Relaxed point defects in CsAlSe2 (C2/c)

Each is one defect in a periodic cell, named by the atoms that it adds and removes. Nearby atoms may have rearranged, and its site needn't be the most stable one. Unless it was free, the lattice is the bulk crystal's, which may come from another functional.

Al in place of one Se atom (Al17Cs16Se31, charge -1), loosely relaxed in r2SCAN+rVV10:
64
Lattice="11.013 0 -0.0022 0 11.0131 0 -2.7504 0 16.5411" pbc="T T T"
Se 10.086 2.083 1.336
Al 2.514 4.365 1.3
Se 4.814 7.812 1.34
Se 7.673 10.229 1.47
Cs 5.077 1.805 1.639
Cs 7.427 4.895 1.698
Cs 2.001 10.483 1.695
Cs 10.364 7.531 1.783
Al 0.551 3.494 2.687
Al 3.402 6.326 2.681
Al 8.932 0.714 2.879
Al 6.179 8.971 2.883
Se 2.053 2.133 4.094
Se 4.765 4.836 4.096
Se 2.019 7.688 4.143
Se 7.473 2.047 4.21
Se 10.212 4.877 4.154
Se 7.592 7.587 4.203
Se -0.695 10.309 4.194
Se 4.841 10.426 4.213
Al 0.673 0.781 5.454
Al 8.918 3.437 5.479
Al 6.111 6.214 5.461
Al 3.447 8.984 5.48
Cs 2.037 4.852 6.44
Cs 4.759 2.129 6.514
Cs -0.69 7.589 6.54
Cs 7.575 10.332 6.593
Se 7.499 4.812 6.902
Se 2.07 10.407 6.899
Se -0.697 2.108 6.953
Se 4.777 7.587 6.953
Se 3.445 3.439 9.598
Se 8.955 8.915 9.621
Se 6.201 0.668 9.695
Se 0.7 6.177 9.68
Cs 0.683 0.694 9.977
Cs 8.953 3.44 9.973
Cs 6.196 6.197 9.976
Cs 3.44 8.948 9.974
Al 4.798 2.084 11.079
Al 2.102 4.782 11.09
Al -0.697 7.562 11.099
Al 7.605 10.276 11.096
Se 3.451 0.625 12.381
Se -2.049 0.711 12.401
Se 0.646 3.438 12.401
Se 6.277 3.416 12.374
Se -2.037 6.114 12.422
Se 3.473 6.227 12.393
Se 0.762 8.918 12.386
Se 6.156 8.919 12.401
Al 2.102 2.08 13.701
Al 4.837 4.768 13.696
Al 7.62 7.574 13.715
Al -0.691 10.257 13.702
Cs 3.479 8.956 14.842
Cs 6.184 0.653 14.853
Cs -2.063 3.349 14.864
Cs 0.779 6.192 14.878
Se 0.723 0.638 15.073
Se 6.228 6.17 15.114
Se 3.497 3.407 15.155
Se -2.036 8.911 15.202

Al in place of one Se atom (Al17Cs16Se31, charge -3, atomic moments summing to 0.4 μB), relaxed in r2SCAN+rVV10:
64
Lattice="11.013 0 -0.0022 0 11.0131 0 -2.7504 0 16.5411" pbc="T T T"
Al 1.952 4.917 1.051
Se 10.261 1.955 1.385
Se 4.927 7.636 1.383
Se 7.55 10.341 1.475
Cs 4.667 2.204 1.698
Cs 7.607 4.807 1.692
Cs 10.343 7.543 1.7
Cs 2.083 10.306 1.694
Al 0.731 3.479 2.703
Al 3.398 6.148 2.69
Al 8.953 0.692 2.872
Al 6.188 8.941 2.876
Se 2.061 2.02 4.201
Se 7.485 2.046 4.186
Se 4.86 4.819 4.185
Se 10.283 4.821 4.183
Se 2.057 7.611 4.172
Se 7.649 7.607 4.217
Se 10.287 10.241 4.211
Se 4.835 10.404 4.195
Al 0.648 0.685 5.497
Al 8.944 3.412 5.481
Al 6.19 6.226 5.493
Al 3.463 8.944 5.482
Cs 2.064 4.821 6.437
Cs 4.792 2.088 6.521
Cs -0.655 7.536 6.528
Cs 7.557 10.335 6.577
Se 7.568 4.814 6.936
Se 2.058 10.316 6.938
Se -0.734 2.033 6.979
Se 4.84 7.604 6.976
Se 6.17 0.682 9.649
Se 3.413 3.426 9.566
Se 0.677 6.184 9.65
Se 8.932 8.924 9.578
Cs 0.691 0.704 9.995
Cs 8.952 3.449 10.02
Cs 6.2 6.199 9.996
Cs 3.441 8.949 10.013
Al 4.768 2.088 11.06
Al 2.086 4.784 11.063
Al -0.721 7.591 11.072
Al 7.582 10.285 11.057
Se 8.952 0.719 12.329
Se 6.211 3.449 12.346
Se 3.47 6.228 12.331
Se 0.715 8.981 12.344
Se 3.426 0.652 12.38
Se 0.658 3.432 12.384
Se 8.94 6.167 12.392
Se 6.153 8.932 12.37
Al 4.787 4.796 13.729
Al -0.726 10.309 13.727
Al 2.093 2.095 13.762
Al 7.596 7.605 13.763
Cs -2.158 3.349 14.756
Cs 0.788 6.299 14.765
Cs 6.178 0.675 14.858
Cs 3.454 8.962 14.851
Se 0.697 0.664 15.097
Se 6.153 6.217 15.094
Se 3.472 3.432 15.18
Se -2.086 8.997 15.176

Al in place of one Se atom (Al17Cs16Se31, charge +2, atomic moments summing to 0.3 μB), relaxed in r2SCAN+rVV10:
64
Lattice="11.013 0 -0.0022 0 11.0131 0 -2.7504 0 16.5411" pbc="T T T"
Se 10.299 1.54 0.979
Se 4.724 7.532 1.416
Se 7.457 10.174 1.359
Cs 7.414 5.082 1.496
Cs 4.993 1.989 1.627
Cs 10.276 7.706 1.558
Cs 2.168 10.254 1.605
Al 9.035 0.353 2.636
Al 1.615 4.521 2.726
Al -0.463 2.876 2.854
Al 6.112 8.887 2.873
Al 3.533 6.273 3.059
Se 1.774 2.211 3.777
Se 8.141 2.316 3.77
Se -0.599 5.052 3.964
Se 7.651 7.606 4.142
Se 4.868 10.472 4.14
Se 4.945 4.741 4.214
Se -0.612 10.214 4.182
Se 2.055 7.685 4.257
Al 0.683 0.763 5.445
Al 9.159 3.6 5.549
Al 6.245 6.274 5.496
Al 3.537 9.049 5.508
Cs 4.886 2.106 6.638
Cs 7.619 10.402 6.612
Cs 2.159 4.912 6.693
Cs -0.645 7.62 6.684
Se 2.166 10.535 6.848
Se -0.539 2.205 6.924
Se 7.682 4.871 6.876
Se 4.891 7.651 6.944
Se 3.435 3.45 9.603
Se 8.953 8.958 9.599
Se 6.19 0.697 9.658
Se 0.685 6.202 9.667
Cs 0.669 0.69 10
Cs 8.939 3.442 10.024
Cs 6.196 6.185 9.985
Cs 3.421 8.959 9.975
Al 4.782 2.087 11.068
Al 2.075 4.803 11.081
Al -0.711 7.596 11.08
Al 7.587 10.304 11.066
Se 3.393 0.643 12.345
Se 6.139 8.922 12.344
Se 8.921 0.731 12.403
Se 6.227 3.43 12.389
Se 0.621 3.464 12.396
Se -2.053 6.141 12.386
Se 3.418 6.244 12.402
Se 0.726 8.938 12.408
Al 2.065 2.091 13.681
Al 4.787 4.796 13.687
Al 7.596 7.594 13.667
Al -0.715 10.312 13.704
Cs 6.071 0.613 14.628
Cs -2.099 3.422 14.787
Cs 0.652 6.183 14.807
Cs 3.4 8.918 14.759
Se 0.686 0.705 15.117
Se 6.208 6.196 15.086
Se 3.424 3.441 15.161
Se -2.078 8.946 15.159

Al in place of one Se atom (Al17Cs16Se31, charge +4, atomic moments summing to 0.4 μB), relaxed in r2SCAN+rVV10:
64
Lattice="11.013 0 -0.0022 0 11.0131 0 -2.7504 0 16.5411" pbc="T T T"
Se 10.175 1.923 1.122
Se 4.95 7.709 1.137
Cs 7.566 4.832 1.443
Cs 2.067 10.328 1.446
Se 7.555 10.321 1.373
Cs 4.962 1.908 1.465
Cs 10.155 7.729 1.467
Al 8.896 0.649 2.784
Al 6.221 8.986 2.803
Al 0.135 2.89 2.905
Al 3.934 6.693 2.871
Al 2.058 4.817 3.719
Se 2.111 2.234 3.99
Se 4.662 4.77 4.011
Se -0.526 4.871 3.982
Se 2.009 7.425 4.004
Se 7.577 2.173 4.054
Se 7.563 7.484 4.071
Se -0.595 10.345 4.06
Se 4.718 10.33 4.067
Al 0.652 0.718 5.497
Al 8.966 3.418 5.489
Al 6.165 6.237 5.494
Al 3.47 8.931 5.489
Cs 7.563 10.336 6.631
Cs 4.842 2.049 6.694
Cs -0.708 7.598 6.684
Se 7.575 4.828 6.807
Se 2.064 10.335 6.809
Se -0.582 2.187 6.896
Se 4.706 7.475 6.902
Cs 2.05 4.843 7.066
Se 6.188 0.688 9.636
Se 3.462 3.428 9.644
Se 8.95 8.954 9.568
Se 0.67 6.224 9.701
Cs 0.671 0.676 10.023
Cs 8.921 3.436 10.031
Cs 6.2 6.188 10.021
Cs 3.434 8.962 10.031
Al 7.592 10.304 11.042
Al 4.818 2.063 11.093
Al 2.081 4.802 11.098
Al -0.737 7.621 11.089
Se 6.153 8.938 12.336
Se 3.424 0.639 12.365
Se 8.93 0.733 12.365
Se 0.621 3.444 12.365
Se 6.246 3.43 12.394
Se 8.944 6.146 12.368
Se 3.44 6.248 12.381
Se 0.724 8.953 12.387
Al 2.07 2.091 13.661
Al 4.793 4.795 13.676
Al 7.585 7.59 13.658
Al -0.725 10.311 13.675
Cs 3.469 8.974 14.636
Cs 6.159 0.638 14.655
Cs -2.067 3.442 14.683
Cs 0.673 6.194 14.703
Se 0.666 0.712 15.084
Se 3.414 3.45 15.143
Se 6.202 6.193 15.083
Se -2.075 8.938 15.145

Al in place of one Se atom (Al17Cs16Se31, charge -2, atomic moments summing to 0.2 μB), relaxed in r2SCAN+rVV10:
64
Lattice="11.013 0 -0.0022 0 11.0131 0 -2.7504 0 16.5411" pbc="T T T"
Al 1.95 4.921 1.043
Se 10.259 1.951 1.38
Se 4.93 7.638 1.378
Se 7.551 10.338 1.461
Cs 4.672 2.202 1.75
Cs 7.605 4.808 1.737
Cs 2.08 10.306 1.739
Cs 10.344 7.545 1.751
Al 0.73 3.476 2.693
Al 3.401 6.15 2.683
Al 8.95 0.689 2.869
Al 6.189 8.943 2.873
Se 2.049 2.015 4.191
Se 7.493 2.052 4.183
Se 4.864 4.829 4.178
Se 10.281 4.81 4.177
Se 2.069 7.612 4.168
Se 7.64 7.597 4.212
Se 10.294 10.25 4.208
Se 4.827 10.397 4.19
Al 0.652 0.684 5.506
Al 8.943 3.415 5.489
Al 6.192 6.223 5.501
Al 3.46 8.946 5.49
Cs 2.062 4.822 6.432
Cs 4.794 2.087 6.518
Cs -0.657 7.538 6.526
Cs 7.557 10.335 6.58
Se 7.569 4.813 6.949
Se -0.736 2.031 6.981
Se 4.841 7.606 6.979
Se 2.059 10.315 6.952
Se 3.414 3.424 9.583
Se 8.929 8.923 9.59
Se 6.166 0.674 9.654
Se 0.677 6.187 9.65
Cs 0.691 0.702 9.951
Cs 8.946 3.451 9.965
Cs 6.205 6.195 9.951
Cs 3.437 8.955 9.964
Al 4.774 2.078 11.061
Al 2.077 4.794 11.059
Al -0.714 7.585 11.069
Al 7.575 10.29 11.058
Se 8.932 0.729 12.344
Se 3.457 6.242 12.338
Se 0.729 8.971 12.349
Se 3.436 0.645 12.398
Se 6.222 3.431 12.358
Se 0.639 3.461 12.396
Se -2.048 6.147 12.403
Se 6.148 8.945 12.393
Al 2.077 2.099 13.713
Al 4.794 4.803 13.682
Al 7.603 7.587 13.715
Al -0.718 10.315 13.681
Cs -2.166 3.342 14.799
Cs 0.791 6.301 14.81
Cs 6.174 0.67 14.889
Cs 3.459 8.969 14.888
Se 0.691 0.673 15.092
Se 6.164 6.209 15.089
Se 3.462 3.441 15.158
Se -2.077 8.988 15.155

Al in place of one Cs atom (Al17Cs15Se32, charge +2), relaxed in r2SCAN+rVV10:
64
Lattice="11.013 0 -0.0022 0 11.0131 0 -2.7504 0 16.5411" pbc="T T T"
Se 10.334 2.068 1.296
Se 4.834 7.568 1.308
Se 2.08 4.801 1.375
Se 7.56 10.319 1.374
Cs 4.812 2.054 1.749
Cs 2.084 10.332 1.722
Cs 7.603 4.858 1.761
Cs 10.293 7.538 1.775
Al 8.971 0.713 2.779
Al 0.671 3.414 2.794
Al 3.478 6.208 2.791
Al 6.176 8.921 2.806
Se 2.115 2.053 4.082
Se 7.528 2.077 4.074
Se 4.821 4.763 4.109
Se 10.329 4.856 4.099
Se 2.025 7.57 4.071
Se 7.619 7.58 4.129
Se 10.332 10.274 4.063
Se 4.814 10.366 4.092
Al 0.665 0.702 5.403
Al 8.994 3.39 5.417
Al 6.168 6.216 5.429
Al 3.445 8.934 5.409
Cs 4.806 2.038 6.463
Cs 2.045 4.799 6.466
Cs -0.658 7.588 6.46
Cs 7.592 10.355 6.464
Se 7.581 4.803 6.815
Se 2.049 10.323 6.805
Se -0.676 2.036 6.884
Se 4.801 7.573 6.892
Se 3.449 3.441 9.514
Se 8.972 8.968 9.512
Se 6.203 0.698 9.639
Se 0.693 6.204 9.639
Cs 9.035 3.362 9.803
Cs 3.333 9.066 9.791
Cs 6.205 6.198 9.891
Al 2.118 4.781 10.947
Al 7.623 10.283 10.949
Al 4.782 2.116 10.955
Al -0.729 7.622 10.955
Se -1.89 0.709 12.343
Al 0.689 0.685 12.305
Se 3.272 0.677 12.338
Se 0.675 3.27 12.326
Se 0.707 9.124 12.349
Se 6.196 3.343 12.399
Se -1.962 6.2 12.387
Se 3.345 6.197 12.39
Se 6.199 9.045 12.376
Al 7.572 7.574 13.642
Al 4.82 4.823 13.651
Al 2.282 2.29 13.827
Al -0.905 10.114 13.845
Se 0.692 0.693 14.906
Cs 6.181 0.684 14.941
Cs -2.145 3.54 14.881
Cs 0.686 6.187 14.94
Cs 3.54 8.862 14.879
Se 6.198 6.201 15.046
Se 3.526 3.535 15.289
Se -2.157 8.857 15.291

Al in place of one Cs atom (Al17Cs15Se32, charge +1, atomic moments summing to 0.4 μB), relaxed in r2SCAN+rVV10:
64
Lattice="11.013 0 -0.0022 0 11.0131 0 -2.7504 0 16.5411" pbc="T T T"
Se 10.325 2.079 1.308
Se 4.835 7.57 1.324
Se 2.075 4.819 1.389
Se 7.569 10.324 1.387
Cs 4.818 2.069 1.749
Cs 7.582 4.845 1.706
Cs 10.31 7.562 1.721
Cs 2.074 10.324 1.727
Al 8.97 0.722 2.79
Al 0.666 3.427 2.8
Al 3.476 6.215 2.804
Al 6.182 8.927 2.812
Se 2.118 2.073 4.095
Se 7.524 2.083 4.089
Se 4.823 4.771 4.121
Se 10.326 4.878 4.099
Se 2.023 7.571 4.094
Se 7.63 7.583 4.128
Se 10.325 10.28 4.082
Se 4.828 10.375 4.108
Al 0.666 0.714 5.406
Al 8.993 3.408 5.415
Al 6.177 6.223 5.43
Al 3.451 8.941 5.417
Cs 4.805 2.043 6.5
Cs 2.042 4.803 6.507
Cs -0.655 7.597 6.5
Cs 7.599 10.361 6.507
Se 7.584 4.815 6.82
Se 2.056 10.337 6.808
Se -0.673 2.056 6.882
Se 4.814 7.582 6.893
Se 3.437 3.425 9.56
Se 8.958 8.946 9.557
Se 6.195 0.684 9.674
Se 0.689 6.188 9.675
Cs 9.02 3.365 9.832
Cs 3.341 9.043 9.816
Cs 6.197 6.188 9.932
Al 4.761 2.084 11.019
Al 2.094 4.753 11.015
Al -0.709 7.627 11.019
Al 7.635 10.294 11.013
Al 0.695 0.688 11.405
Se 3.251 0.638 12.324
Se -1.874 0.73 12.324
Se 0.645 3.244 12.319
Se 0.736 9.132 12.329
Se 6.204 3.349 12.41
Se -1.981 6.182 12.402
Se 3.359 6.199 12.405
Se 6.188 9.021 12.392
Al 4.794 4.789 13.677
Al 7.597 7.591 13.671
Al 2.108 2.103 13.851
Al -0.728 10.281 13.851
Cs 6.194 0.679 14.9
Cs -2.106 3.493 14.859
Cs 0.69 6.19 14.903
Cs 3.5 8.897 14.858
Se 6.197 6.192 15.064
Se 0.692 0.687 15.191
Se 3.46 3.453 15.22
Se -2.082 8.925 15.216
